Relaxed structures from a DFT study of Be on Al's site at the coherent twin boundary on (111) in Al (Fm-3m)

They can include metastable forms, forms that only their symmetry keeps from distorting, and reference structures, such as a clean host or a free molecule. Many lattices were held, and may come from another functional. Learned potentials proposed many of the starting structures, and made any amorphous part.

A periodic cell with the fault and a point defect at one site (191 Al and 1 Be atoms), relaxed in r2SCAN:
192
Lattice="8.4618 -4.8854 0 0 9.7708 0 0 0 36.9409" pbc="T T T"
Al 5.641 -3.257 2.277
Al 1.41 -0.814 2.279
Al 4.231 -0.814 2.279
Al 7.053 -0.815 2.279
Al 0.001 1.628 2.279
Al 2.821 1.628 2.279
Al 5.641 1.628 2.279
Al 1.411 4.071 2.279
Al 4.23 4.071 2.279
Al 7.05 4.07 2.279
Al 0 6.514 2.277
Al 2.821 6.515 2.279
Al 7.051 -4.072 4.585
Al 2.821 -1.622 4.592
Al 5.642 -1.629 4.585
Al 1.413 0.816 4.593
Al 4.228 0.816 4.593
Al 7.052 0.814 4.585
Al 0.006 3.254 4.592
Al 2.821 3.254 4.593
Al 5.636 3.254 4.592
Al 1.41 5.7 4.585
Al 4.231 5.7 4.585
Al -0.001 8.142 4.585
Al 4.23 -2.434 6.885
Al 7.059 -2.447 6.885
Al 2.821 0.029 6.92
Al 5.644 -0.001 6.879
Al 1.435 2.428 6.92
Al 4.206 2.428 6.92
Al 7.044 2.439 6.885
Al 0.007 4.88 6.885
Al 2.821 4.888 6.879
Al 5.634 4.88 6.885
Al 8.459 4.884 6.879
Al 1.411 7.337 6.885
Al 5.641 -3.257 9.192
Al 1.43 -0.772 9.192
Al 4.211 -0.772 9.192
Al 7.054 -0.816 9.192
Al 0.047 1.625 9.192
Be 2.821 1.628 9.192
Al 5.594 1.625 9.192
Al 1.437 4.033 9.192
Al 4.204 4.033 9.192
Al 7.049 4.07 9.192
Al 0 6.514 9.192
Al 2.821 6.517 9.192
Al 4.23 -2.434 11.498
Al 7.059 -2.447 11.498
Al 2.821 0.029 11.464
Al 5.644 -0.001 11.505
Al 1.435 2.428 11.464
Al 4.206 2.428 11.464
Al 7.044 2.439 11.498
Al 0.007 4.88 11.498
Al 2.821 4.888 11.505
Al 5.634 4.88 11.498
Al 8.459 4.884 11.505
Al 1.411 7.337 11.498
Al 7.051 -4.072 13.798
Al 2.821 -1.622 13.791
Al 5.642 -1.629 13.798
Al 1.413 0.816 13.79
Al 4.228 0.816 13.79
Al 7.052 0.814 13.798
Al 0.006 3.254 13.791
Al 2.821 3.254 13.79
Al 5.636 3.254 13.791
Al 1.41 5.7 13.798
Al 4.231 5.7 13.798
Al -0.001 8.142 13.798
Al 5.641 -3.257 16.107
Al 1.41 -0.814 16.104
Al 4.231 -0.814 16.104
Al 7.053 -0.815 16.104
Al 0.001 1.628 16.104
Al 2.821 1.628 16.105
Al 5.641 1.628 16.104
Al 1.411 4.071 16.104
Al 4.23 4.071 16.104
Al 7.05 4.07 16.104
Al 0 6.514 16.107
Al 2.821 6.515 16.104
Al 4.231 -2.443 18.411
Al 7.052 -2.443 18.411
Al 0 0 18.411
Al 2.821 0 18.412
Al 5.641 0 18.411
Al 1.41 2.443 18.412
Al 4.231 2.443 18.412
Al 7.051 2.443 18.411
Al 0 4.885 18.411
Al 2.821 4.886 18.411
Al 5.641 4.885 18.411
Al 1.41 7.328 18.411
Al 7.052 -4.071 20.718
Al 2.821 -1.628 20.719
Al 5.641 -1.628 20.718
Al 1.41 0.814 20.718
Al 4.231 0.814 20.718
Al 7.051 0.814 20.718
Al 0 3.257 20.719
Al 2.821 3.257 20.718
Al 5.641 3.257 20.719
Al 1.41 5.699 20.718
Al 4.231 5.699 20.718
Al 0 8.142 20.718
Al 5.641 -3.257 23.029
Al 1.41 -0.814 23.03
Al 4.231 -0.814 23.03
Al 7.051 -0.814 23.03
Al 0 1.628 23.03
Al 2.821 1.628 23.029
Al 5.641 1.628 23.03
Al 1.41 4.071 23.03
Al 4.231 4.071 23.03
Al 7.052 4.071 23.03
Al 0 6.514 23.029
Al 2.821 6.514 23.03
Al 4.231 -2.443 25.335
Al 7.051 -2.443 25.335
Al 0 0 25.336
Al 2.821 0 25.336
Al 5.641 0 25.336
Al 1.41 2.443 25.336
Al 4.231 2.443 25.336
Al 7.052 2.443 25.335
Al 0 4.885 25.335
Al 2.821 4.885 25.336
Al 5.641 4.885 25.335
Al 1.41 7.328 25.335
Al 7.051 -4.071 27.662
Al 2.821 -1.628 27.662
Al 5.641 -1.628 27.662
Al 1.41 0.814 27.662
Al 4.231 0.814 27.662
Al 7.052 0.814 27.662
Al 0 3.257 27.662
Al 2.821 3.257 27.662
Al 5.641 3.257 27.662
Al 1.41 5.7 27.662
Al 4.231 5.7 27.662
Al 0 8.142 27.662
Al 4.231 -2.443 29.989
Al 7.051 -2.443 29.989
Al 0 0 29.989
Al 2.821 0 29.989
Al 5.641 0 29.989
Al 1.41 2.443 29.989
Al 4.231 2.443 29.989
Al 7.052 2.443 29.989
Al 0 4.885 29.989
Al 2.821 4.885 29.989
Al 5.641 4.885 29.989
Al 1.41 7.328 29.989
Al 5.641 -3.257 32.295
Al 1.41 -0.814 32.295
Al 4.231 -0.814 32.295
Al 7.051 -0.814 32.295
Al 0 1.628 32.295
Al 2.821 1.628 32.295
Al 5.641 1.628 32.295
Al 1.41 4.071 32.295
Al 4.231 4.071 32.295
Al 7.052 4.071 32.295
Al 0 6.514 32.295
Al 2.821 6.514 32.295
Al 7.052 -4.071 34.606
Al 2.821 -1.628 34.606
Al 5.641 -1.628 34.606
Al 1.41 0.814 34.606
Al 4.231 0.814 34.606
Al 7.051 0.814 34.606
Al 0 3.257 34.606
Al 2.821 3.257 34.606
Al 5.641 3.257 34.606
Al 1.41 5.699 34.606
Al 4.231 5.699 34.606
Al 0 8.142 34.606
Al 4.231 -2.443 36.913
Al 7.052 -2.443 36.913
Al 0 0 36.914
Al 2.821 0 36.913
Al 5.641 0 36.914
Al 1.41 2.443 36.913
Al 4.231 2.443 36.913
Al 7.051 2.443 36.913
Al 0 4.885 36.913
Al 2.821 4.886 36.914
Al 5.641 4.885 36.913
Al 1.41 7.328 36.913

A periodic cell with the fault and a point defect at one site (191 Al and 1 Be atoms), relaxed in r2SCAN:
192
Lattice="8.4618 -4.8854 0 0 9.7708 0 0 0 36.9409" pbc="T T T"
Al 5.646 -3.26 2.283
Al 1.408 -0.813 2.283
Al 4.232 -0.814 2.275
Al 7.051 -0.814 2.275
Al 0 1.626 2.283
Al 2.816 1.626 2.283
Al 5.641 1.628 2.275
Al 1.411 4.072 2.275
Al 4.23 4.071 2.275
Al 7.054 4.072 2.283
Al 0 6.519 2.283
Al 2.821 6.513 2.275
Al 7.076 -4.085 4.612
Al 2.824 -1.631 4.576
Al 5.649 -1.633 4.583
Al 1.386 0.8 4.612
Al 4.223 0.81 4.583
Al 7.052 0.823 4.583
Al 0 3.261 4.576
Al 2.813 3.252 4.583
Al 5.638 3.255 4.576
Al 1.41 5.708 4.583
Al 4.239 5.696 4.583
Al 0 8.17 4.612
Be 0 0 6.817
Al 7.077 -2.485 6.869
Al 4.231 -2.443 6.871
Al 2.771 0 6.869
Al 5.641 0 6.871
Al 1.385 2.4 6.869
Al 4.23 2.442 6.871
Al 7.076 2.486 6.869
Al 0 4.886 6.871
Al 2.821 4.885 6.871
Al 5.69 4.885 6.869
Al 1.386 7.371 6.869
Al 1.386 -0.8 9.143
Al 0 1.6 9.143
Al 7.076 4.085 9.143
Al 5.64 -3.257 9.183
Al 4.224 -0.811 9.178
Al 7.052 -0.822 9.178
Al 2.821 1.629 9.183
Al 5.648 1.632 9.178
Al 1.41 4.064 9.178
Al 4.237 4.075 9.178
Al 0 6.513 9.183
Al 2.814 6.518 9.178
Al 4.23 -2.442 11.499
Al 7.056 -2.446 11.495
Al 0 0 11.489
Al 2.815 -0.002 11.495
Al 5.641 0 11.498
Al 1.406 2.439 11.495
Al 4.232 2.443 11.499
Al 7.052 2.448 11.495
Al 0 4.884 11.499
Al 2.821 4.885 11.498
Al 5.646 4.883 11.495
Al 1.41 7.334 11.495
Al 7.052 -4.072 13.801
Al 2.82 -1.628 13.8
Al 5.643 -1.629 13.798
Al 1.41 0.814 13.801
Al 4.23 0.813 13.798
Al 7.051 0.816 13.798
Al 0 3.257 13.8
Al 2.819 3.256 13.798
Al 5.641 3.257 13.8
Al 1.41 5.701 13.798
Al 4.232 5.699 13.798
Al 0 8.143 13.801
Al 5.641 -3.257 16.108
Al 1.41 -0.814 16.11
Al 4.231 -0.814 16.108
Al 7.051 -0.814 16.108
Al 0 1.628 16.11
Al 2.82 1.628 16.108
Al 5.641 1.628 16.108
Al 1.41 4.071 16.108
Al 4.231 4.071 16.108
Al 7.051 4.071 16.11
Al 0 6.514 16.108
Al 2.821 6.514 16.108
Al 4.231 -2.443 18.415
Al 7.051 -2.443 18.415
Al 0 0 18.415
Al 2.821 0 18.415
Al 5.641 0 18.416
Al 1.41 2.443 18.415
Al 4.231 2.443 18.415
Al 7.052 2.443 18.415
Al 0 4.885 18.415
Al 2.821 4.885 18.416
Al 5.641 4.885 18.415
Al 1.41 7.328 18.415
Al 7.052 -4.071 20.722
Al 2.82 -1.628 20.723
Al 5.641 -1.629 20.723
Al 1.41 0.814 20.722
Al 4.231 0.814 20.723
Al 7.052 0.814 20.723
Al 0 3.257 20.723
Al 2.82 3.257 20.723
Al 5.641 3.257 20.723
Al 1.41 5.7 20.723
Al 4.231 5.7 20.723
Al 0 8.142 20.722
Al 5.641 -3.257 23.034
Al 1.41 -0.814 23.034
Al 4.231 -0.814 23.034
Al 7.052 -0.814 23.034
Al 0 1.629 23.034
Al 2.82 1.628 23.034
Al 5.641 1.629 23.034
Al 1.41 4.071 23.034
Al 4.231 4.071 23.034
Al 7.051 4.071 23.034
Al 0 6.514 23.034
Al 2.821 6.514 23.034
Al 4.231 -2.443 25.34
Al 7.051 -2.443 25.34
Al 0 0 25.34
Al 2.821 0 25.34
Al 5.641 0 25.34
Al 1.41 2.443 25.34
Al 4.231 2.443 25.34
Al 7.051 2.443 25.34
Al 0 4.885 25.34
Al 2.821 4.885 25.34
Al 5.641 4.885 25.34
Al 1.41 7.328 25.34
Al 7.052 -4.071 27.666
Al 2.82 -1.628 27.667
Al 5.641 -1.628 27.667
Al 1.41 0.814 27.666
Al 4.231 0.814 27.667
Al 7.051 0.814 27.667
Al 0 3.257 27.667
Al 2.821 3.257 27.667
Al 5.641 3.257 27.667
Al 1.41 5.7 27.667
Al 4.231 5.7 27.667
Al 0 8.142 27.666
Al 4.231 -2.443 29.993
Al 7.052 -2.443 29.993
Al 0 0 29.994
Al 2.82 0 29.993
Al 5.641 0 29.994
Al 1.41 2.443 29.993
Al 4.231 2.443 29.993
Al 7.052 2.443 29.993
Al 0 4.885 29.993
Al 2.821 4.885 29.994
Al 5.641 4.885 29.993
Al 1.41 7.328 29.993
Al 5.641 -3.257 32.298
Al 1.41 -0.814 32.299
Al 4.231 -0.814 32.299
Al 7.052 -0.815 32.299
Al 0 1.628 32.299
Al 2.821 1.628 32.298
Al 5.641 1.629 32.299
Al 1.41 4.071 32.299
Al 4.231 4.071 32.299
Al 7.051 4.071 32.299
Al 0 6.514 32.298
Al 2.82 6.514 32.299
Al 7.051 -4.071 34.608
Al 2.821 -1.629 34.609
Al 5.641 -1.629 34.608
Al 1.41 0.814 34.608
Al 4.23 0.814 34.608
Al 7.052 0.814 34.608
Al 0 3.257 34.609
Al 2.821 3.256 34.608
Al 5.641 3.257 34.609
Al 1.41 5.7 34.608
Al 4.231 5.7 34.608
Al 0 8.142 34.608
Al 4.232 -2.444 36.915
Al 7.052 -2.443 36.915
Al 0 0 36.914
Al 2.82 0 36.915
Al 5.641 0 36.911
Al 1.41 2.442 36.915
Al 4.229 2.442 36.915
Al 7.052 2.443 36.915
Al 0 4.887 36.915
Al 2.821 4.885 36.911
Al 5.642 4.885 36.915
Al 1.41 7.329 36.915

A periodic cell with the fault and a point defect at one site (191 Al and 1 Be atoms), relaxed in r2SCAN:
192
Lattice="8.4618 -4.8854 0 0 9.7708 0 0 0 36.9409" pbc="T T T"
Al 5.649 -3.261 2.275
Al 1.41 -0.785 2.31
Al 4.234 -0.816 2.269
Al 7.058 -0.819 2.275
Al 0.026 1.614 2.31
Al 2.795 1.614 2.31
Al 5.634 1.625 2.275
Al 1.41 4.074 2.269
Al 4.224 4.066 2.275
Al 7.049 4.07 2.269
Al 0.001 6.522 2.275
Al 2.82 6.522 2.275
Al 7.099 -4.071 4.568
Al 2.796 -1.587 4.568
Al 5.641 -1.628 4.569
Be 1.41 0.814 4.572
Al 4.183 0.815 4.568
Al 7.051 0.814 4.569
Al 0.023 3.216 4.568
Al 2.797 3.216 4.568
Al 5.641 3.257 4.569
Al 1.41 5.7 4.569
Al 4.231 5.7 4.569
Al 0.024 8.183 4.568
Al 0.026 0.015 6.82
Al 2.794 0.015 6.82
Al 1.41 2.412 6.82
Al 4.223 -2.437 6.857
Al 7.049 -2.441 6.863
Al 5.633 0.004 6.857
Al 4.234 2.444 6.863
Al 7.059 2.448 6.857
Al 0.001 4.876 6.857
Al 2.82 4.876 6.857
Al 5.65 4.889 6.857
Al 1.41 7.325 6.863
Al 5.641 -3.257 9.179
Al 1.41 -0.811 9.17
Al 4.225 -0.811 9.17
Al 7.051 -0.814 9.179
Al 0.003 1.627 9.17
Al 2.818 1.627 9.17
Al 5.641 1.628 9.179
Al 1.41 4.065 9.17
Al 4.231 4.071 9.179
Al 7.057 4.074 9.17
Al 0 6.514 9.179
Al 2.821 6.514 9.179
Al 4.231 -2.441 11.499
Al 7.053 -2.444 11.5
Al 0 0 11.499
Al 2.82 0 11.499
Al 5.64 -0.001 11.499
Al 1.41 2.442 11.499
Al 4.229 2.442 11.5
Al 7.051 2.444 11.499
Al 0.001 4.885 11.499
Al 2.819 4.885 11.499
Al 5.642 4.885 11.499
Al 1.41 7.33 11.5
Al 7.052 -4.071 13.802
Al 2.821 -1.628 13.802
Al 5.641 -1.629 13.802
Al 1.41 0.814 13.803
Al 4.231 0.814 13.802
Al 7.051 0.814 13.802
Al 0 3.257 13.802
Al 2.82 3.257 13.802
Al 5.641 3.257 13.802
Al 1.41 5.7 13.802
Al 4.231 5.7 13.802
Al 0 8.143 13.802
Al 5.641 -3.257 16.111
Al 1.41 -0.814 16.111
Al 4.231 -0.814 16.111
Al 7.051 -0.814 16.111
Al 0 1.628 16.111
Al 2.821 1.628 16.111
Al 5.641 1.628 16.111
Al 1.41 4.071 16.111
Al 4.231 4.071 16.111
Al 7.052 4.071 16.111
Al 0 6.514 16.111
Al 2.821 6.514 16.111
Al 4.231 -2.443 18.418
Al 7.052 -2.443 18.419
Al 0 0 18.419
Al 2.82 0 18.419
Al 5.641 0 18.418
Al 1.41 2.442 18.419
Al 4.231 2.443 18.419
Al 7.052 2.443 18.418
Al 0 4.885 18.418
Al 2.821 4.885 18.418
Al 5.641 4.885 18.418
Al 1.41 7.328 18.419
Al 7.052 -4.071 20.726
Al 2.82 -1.628 20.726
Al 5.641 -1.628 20.726
Al 1.41 0.814 20.726
Al 4.231 0.814 20.726
Al 7.051 0.814 20.726
Al 0 3.257 20.726
Al 2.82 3.257 20.726
Al 5.641 3.257 20.726
Al 1.41 5.7 20.726
Al 4.231 5.7 20.726
Al 0 8.143 20.726
Al 5.641 -3.257 23.037
Al 1.41 -0.814 23.037
Al 4.231 -0.814 23.037
Al 7.051 -0.814 23.037
Al 0 1.628 23.037
Al 2.821 1.628 23.037
Al 5.641 1.629 23.037
Al 1.41 4.071 23.037
Al 4.231 4.071 23.037
Al 7.052 4.071 23.037
Al 0 6.514 23.037
Al 2.821 6.514 23.037
Al 4.231 -2.443 25.342
Al 7.052 -2.443 25.342
Al 0 0 25.342
Al 2.821 0 25.342
Al 5.641 0 25.342
Al 1.41 2.443 25.342
Al 4.231 2.443 25.342
Al 7.051 2.443 25.342
Al 0 4.885 25.342
Al 2.82 4.885 25.342
Al 5.641 4.885 25.342
Al 1.41 7.328 25.342
Al 7.052 -4.071 27.669
Al 2.821 -1.628 27.669
Al 5.641 -1.628 27.669
Al 1.41 0.814 27.669
Al 4.231 0.814 27.669
Al 7.051 0.814 27.669
Al 0 3.257 27.669
Al 2.82 3.257 27.669
Al 5.641 3.257 27.669
Al 1.41 5.7 27.669
Al 4.231 5.7 27.669
Al 0 8.142 27.669
Al 4.231 -2.443 29.996
Al 7.052 -2.443 29.995
Al 0 0 29.996
Al 2.82 0 29.996
Al 5.641 0 29.996
Al 1.41 2.443 29.996
Al 4.231 2.443 29.995
Al 7.052 2.443 29.996
Al 0 4.885 29.996
Al 2.821 4.885 29.996
Al 5.641 4.886 29.996
Al 1.41 7.328 29.995
Al 5.642 -3.257 32.3
Al 1.41 -0.814 32.3
Al 4.231 -0.814 32.301
Al 7.052 -0.815 32.3
Al 0 1.628 32.3
Al 2.82 1.628 32.3
Al 5.641 1.629 32.3
Al 1.41 4.071 32.301
Al 4.231 4.071 32.3
Al 7.051 4.071 32.301
Al 0 6.514 32.3
Al 2.82 6.514 32.3
Al 7.052 -4.071 34.61
Al 2.82 -1.628 34.61
Al 5.642 -1.629 34.61
Al 1.41 0.814 34.61
Al 4.23 0.814 34.61
Al 7.051 0.814 34.608
Al 0 3.257 34.61
Al 2.82 3.257 34.61
Al 5.64 3.256 34.61
Al 1.41 5.701 34.61
Al 4.231 5.7 34.608
Al 0 8.143 34.61
Al 4.232 -2.443 36.913
Al 7.057 -2.446 36.921
Al 0.002 0.001 36.922
Al 2.818 0.001 36.922
Al 5.642 0 36.913
Al 1.41 2.44 36.922
Al 4.225 2.44 36.921
Al 7.051 2.442 36.913
Al 0 4.886 36.913
Al 2.821 4.886 36.913
Al 5.64 4.885 36.913
Al 1.41 7.334 36.921

A periodic cell with the fault and a point defect at one site (191 Al and 1 Be atoms), relaxed in r2SCAN:
192
Lattice="8.4618 -4.8854 0 0 9.7708 0 0 0 36.9409" pbc="T T T"
Al 2.821 0.029 0.006
Al 1.436 2.428 0.006
Al 4.205 2.428 0.006
Al 5.641 -3.257 2.261
Al 1.434 -0.773 2.262
Al 4.207 -0.773 2.262
Al 7.051 -0.814 2.261
Al 0.048 1.628 2.262
Be 2.821 1.628 2.26
Al 5.594 1.628 2.262
Al 1.434 4.03 2.262
Al 4.207 4.03 2.262
Al 7.051 4.071 2.261
Al 0 6.514 2.261
Al 2.821 6.514 2.261
Al 1.435 0.829 4.52
Al 4.206 0.829 4.52
Al 2.821 3.228 4.52
Al 7.059 -4.067 4.555
Al 5.634 -1.624 4.555
Al 8.459 -1.627 4.561
Al 7.044 0.818 4.555
Al 5.644 3.259 4.561
Al 1.411 5.691 4.555
Al 4.23 5.691 4.555
Al 0.007 8.147 4.555
Al 2.821 8.139 4.561
Al 0.006 0.003 6.848
Al 2.821 0.003 6.847
Al 5.635 0.003 6.848
Al 1.413 2.441 6.847
Al 4.228 2.441 6.847
Al 2.821 4.879 6.848
Al 4.231 -2.443 6.856
Al 7.051 -2.442 6.856
Al 7.052 2.443 6.856
Al -0.001 4.886 6.856
Al 5.642 4.886 6.856
Al 1.41 7.327 6.856
Al 5.641 -3.257 9.179
Al 1.41 -0.814 9.177
Al 4.231 -0.814 9.177
Al 7.05 -0.814 9.177
Al 0 1.628 9.177
Al 2.821 1.628 9.177
Al 5.641 1.628 9.177
Al 1.411 4.071 9.177
Al 4.231 4.071 9.177
Al 7.052 4.072 9.177
Al 0 6.514 9.179
Al 2.821 6.513 9.177
Al 4.231 -2.442 11.501
Al 7.052 -2.443 11.501
Al 0 0 11.501
Al 2.821 0 11.502
Al 5.641 0 11.501
Al 1.41 2.443 11.502
Al 4.231 2.443 11.502
Al 7.051 2.443 11.501
Al 0 4.885 11.501
Al 2.821 4.885 11.501
Al 5.641 4.885 11.501
Al 1.411 7.328 11.501
Al 7.052 -4.071 13.805
Al 2.821 -1.628 13.805
Al 5.641 -1.628 13.805
Al 1.41 0.814 13.804
Al 4.231 0.814 13.804
Al 7.051 0.814 13.805
Al 0 3.257 13.805
Al 2.821 3.257 13.804
Al 5.641 3.257 13.805
Al 1.41 5.699 13.805
Al 4.231 5.699 13.805
Al 0 8.142 13.805
Al 5.641 -3.257 16.114
Al 1.411 -0.814 16.114
Al 4.231 -0.814 16.114
Al 7.051 -0.814 16.115
Al 0 1.629 16.114
Al 2.821 1.628 16.114
Al 5.641 1.629 16.114
Al 1.41 4.071 16.114
Al 4.231 4.071 16.114
Al 7.052 4.071 16.115
Al 0 6.514 16.114
Al 2.821 6.514 16.115
Al 4.231 -2.443 18.422
Al 7.052 -2.443 18.422
Al 0 0 18.422
Al 2.821 0 18.422
Al 5.641 0 18.422
Al 1.41 2.443 18.422
Al 4.231 2.443 18.422
Al 7.051 2.443 18.422
Al 0 4.885 18.422
Al 2.821 4.885 18.422
Al 5.641 4.885 18.422
Al 1.41 7.328 18.422
Al 7.051 -4.071 20.729
Al 2.821 -1.628 20.729
Al 5.641 -1.628 20.729
Al 1.41 0.814 20.729
Al 4.231 0.814 20.729
Al 7.051 0.814 20.729
Al 0 3.257 20.729
Al 2.821 3.257 20.729
Al 5.641 3.257 20.729
Al 1.41 5.7 20.729
Al 4.231 5.7 20.729
Al 0 8.142 20.729
Al 5.641 -3.257 23.04
Al 1.41 -0.814 23.04
Al 4.231 -0.814 23.04
Al 7.051 -0.814 23.04
Al 0 1.628 23.04
Al 2.821 1.628 23.039
Al 5.641 1.628 23.04
Al 1.41 4.071 23.04
Al 4.231 4.071 23.04
Al 7.052 4.071 23.04
Al 0 6.514 23.04
Al 2.821 6.514 23.04
Al 4.231 -2.443 25.345
Al 7.052 -2.443 25.345
Al 0 0 25.345
Al 2.821 0 25.345
Al 5.641 0 25.345
Al 1.411 2.443 25.345
Al 4.231 2.443 25.345
Al 7.051 2.443 25.345
Al 0 4.885 25.345
Al 2.821 4.885 25.345
Al 5.641 4.885 25.345
Al 1.41 7.328 25.345
Al 7.052 -4.071 27.672
Al 2.821 -1.628 27.672
Al 5.641 -1.628 27.672
Al 1.41 0.814 27.673
Al 4.231 0.814 27.673
Al 7.051 0.814 27.672
Al 0 3.257 27.672
Al 2.821 3.257 27.673
Al 5.641 3.257 27.672
Al 1.41 5.699 27.672
Al 4.231 5.699 27.672
Al 0 8.143 27.672
Al 4.231 -2.442 29.999
Al 7.052 -2.443 29.999
Al 0 0 29.999
Al 2.821 0 29.998
Al 5.641 0 29.999
Al 1.41 2.443 29.998
Al 4.231 2.443 29.998
Al 7.051 2.443 29.999
Al 0 4.885 29.999
Al 2.821 4.886 29.999
Al 5.641 4.885 29.999
Al 1.41 7.329 29.999
Al 5.641 -3.257 32.301
Al 1.41 -0.814 32.304
Al 4.231 -0.814 32.304
Al 7.053 -0.815 32.303
Al 0.001 1.628 32.304
Al 2.821 1.628 32.303
Al 5.641 1.628 32.304
Al 1.411 4.071 32.304
Al 4.23 4.071 32.304
Al 7.05 4.07 32.303
Al 0 6.514 32.301
Al 2.821 6.515 32.303
Al 7.051 -4.071 34.609
Al 2.821 -1.622 34.617
Al 5.642 -1.629 34.609
Al 1.413 0.816 34.618
Al 4.228 0.816 34.618
Al 7.052 0.814 34.609
Al 0.006 3.254 34.617
Al 2.821 3.254 34.618
Al 5.636 3.254 34.617
Al 1.41 5.7 34.609
Al 4.231 5.7 34.609
Al -0.001 8.142 34.609
Al 4.23 -2.434 36.912
Al 7.059 -2.446 36.912
Al 5.644 -0.002 36.906
Al 7.044 2.439 36.912
Al 0.007 4.881 36.912
Al 2.821 4.889 36.906
Al 5.634 4.881 36.912
Al 8.459 4.884 36.906
Al 1.411 7.336 36.912

A periodic cell with the fault and a point defect at one site (191 Al and 1 Be atoms), relaxed in r2SCAN:
192
Lattice="8.4618 -4.8854 0 0 9.7708 0 0 0 36.9409" pbc="T T T"
Al 1.385 -0.799 2.212
Al 4.223 -0.811 2.247
Al 7.052 -0.823 2.247
Al 0 1.599 2.212
Al 5.648 1.633 2.247
Al 1.41 4.063 2.247
Al 4.238 4.075 2.247
Al 7.077 4.086 2.212
Al 2.814 6.519 2.247
Al 5.638 -3.255 2.253
Al 2.823 1.63 2.253
Al 0 6.511 2.253
Al 7.054 -4.073 4.545
Al 2.815 -1.625 4.546
Al 1.408 0.813 4.545
Al 0 3.251 4.546
Al 5.646 3.26 4.546
Al 0 8.145 4.545
Al 5.641 -1.628 4.554
Al 4.232 0.815 4.554
Al 7.052 0.813 4.554
Al 2.821 3.257 4.554
Al 1.41 5.699 4.554
Al 4.23 5.7 4.554
Al 4.23 -2.442 6.854
Al 7.051 -2.443 6.854
Al 0 0 6.854
Al 2.82 0 6.854
Al 5.641 0 6.857
Al 1.41 2.442 6.854
Al 4.232 2.443 6.854
Al 7.052 2.443 6.854
Al 0 4.884 6.854
Al 2.821 4.885 6.857
Al 5.642 4.886 6.854
Al 1.41 7.328 6.854
Al 5.641 -3.257 9.179
Al 1.41 -0.814 9.18
Al 4.23 -0.814 9.18
Al 7.052 -0.815 9.18
Al 0 1.628 9.18
Al 2.821 1.629 9.179
Al 5.641 1.629 9.18
Al 1.41 4.071 9.18
Al 4.231 4.071 9.18
Al 7.052 4.071 9.18
Al 0 6.514 9.179
Al 2.82 6.514 9.18
Al 4.231 -2.443 11.505
Al 7.051 -2.443 11.505
Al 0 0 11.504
Al 2.82 0 11.505
Al 5.641 0 11.505
Al 1.41 2.443 11.505
Al 4.231 2.443 11.505
Al 7.052 2.443 11.505
Al 0 4.885 11.505
Al 2.821 4.885 11.505
Al 5.641 4.885 11.505
Al 1.41 7.328 11.505
Al 7.052 -4.071 13.81
Al 2.82 -1.628 13.81
Al 5.641 -1.629 13.809
Al 1.41 0.814 13.81
Al 4.231 0.814 13.809
Al 7.052 0.814 13.809
Al 0 3.257 13.81
Al 2.82 3.257 13.809
Al 5.641 3.257 13.81
Al 1.41 5.7 13.809
Al 4.231 5.7 13.809
Al 0 8.142 13.81
Al 5.641 -3.257 16.12
Al 1.41 -0.814 16.12
Al 4.231 -0.814 16.119
Al 7.052 -0.814 16.119
Al 0 1.628 16.12
Al 2.82 1.628 16.12
Al 5.641 1.629 16.119
Al 1.41 4.071 16.119
Al 4.231 4.071 16.119
Al 7.052 4.071 16.12
Al 0 6.514 16.12
Al 2.821 6.514 16.119
Al 4.231 -2.443 18.427
Al 7.052 -2.443 18.427
Al 0 0 18.427
Al 2.821 0 18.427
Al 5.641 0 18.427
Al 1.41 2.443 18.427
Al 4.231 2.443 18.427
Al 7.052 2.443 18.427
Al 0 4.885 18.427
Al 2.821 4.885 18.427
Al 5.641 4.885 18.427
Al 1.41 7.328 18.427
Al 7.052 -4.071 20.734
Al 2.82 -1.628 20.734
Al 5.641 -1.629 20.734
Al 1.41 0.814 20.734
Al 4.231 0.814 20.734
Al 7.052 0.814 20.734
Al 0 3.257 20.734
Al 2.821 3.257 20.734
Al 5.641 3.257 20.734
Al 1.41 5.7 20.734
Al 4.231 5.7 20.734
Al 0 8.142 20.734
Al 5.641 -3.257 23.044
Al 1.41 -0.814 23.044
Al 4.231 -0.814 23.044
Al 7.052 -0.814 23.044
Al 0 1.628 23.044
Al 2.82 1.628 23.044
Al 5.641 1.629 23.044
Al 1.41 4.071 23.044
Al 4.231 4.071 23.044
Al 7.052 4.071 23.044
Al 0 6.514 23.044
Al 2.82 6.514 23.044
Al 4.231 -2.443 25.349
Al 7.052 -2.443 25.349
Al 0 0 25.35
Al 2.82 0 25.349
Al 5.641 0 25.349
Al 1.41 2.443 25.349
Al 4.231 2.443 25.349
Al 7.051 2.443 25.349
Al 0 4.885 25.349
Al 2.821 4.885 25.349
Al 5.641 4.885 25.349
Al 1.41 7.328 25.349
Al 7.052 -4.071 27.674
Al 2.821 -1.629 27.675
Al 5.641 -1.629 27.674
Al 1.41 0.814 27.674
Al 4.23 0.814 27.674
Al 7.052 0.815 27.674
Al 0 3.257 27.675
Al 2.82 3.257 27.674
Al 5.641 3.257 27.675
Al 1.41 5.7 27.674
Al 4.231 5.7 27.674
Al 0 8.142 27.674
Al 4.232 -2.443 30
Al 7.052 -2.443 30
Al 0 0 30
Al 2.82 0 30
Al 5.641 0 29.997
Al 1.41 2.442 30
Al 4.23 2.442 30
Al 7.051 2.443 30
Al 0 4.887 30
Al 2.821 4.885 29.997
Al 5.642 4.885 30
Al 1.41 7.329 30
Al 5.646 -3.26 32.308
Al 1.408 -0.813 32.309
Al 4.232 -0.815 32.3
Al 7.052 -0.813 32.3
Al 0 1.626 32.309
Al 2.815 1.625 32.308
Al 5.641 1.628 32.3
Al 1.41 4.072 32.3
Al 4.23 4.071 32.3
Al 7.054 4.073 32.309
Al 0 6.52 32.308
Al 2.821 6.514 32.3
Al 7.077 -4.086 34.642
Al 2.823 -1.63 34.601
Al 5.648 -1.633 34.607
Al 1.385 0.799 34.642
Al 4.223 0.811 34.607
Al 7.052 0.823 34.607
Al 0 3.26 34.601
Al 2.814 3.252 34.607
Al 5.638 3.255 34.601
Al 1.41 5.708 34.607
Al 4.238 5.696 34.607
Al 0 8.172 34.642
Al 7.075 -2.483 36.897
Al 4.231 -2.443 36.897
Be 0 0 36.897
Al 2.774 0 36.897
Al 5.641 0 36.897
Al 1.387 2.402 36.897
Al 4.231 2.443 36.897
Al 7.075 2.483 36.897
Al 0 4.885 36.897
Al 2.821 4.885 36.897
Al 5.688 4.885 36.897
Al 1.387 7.369 36.897
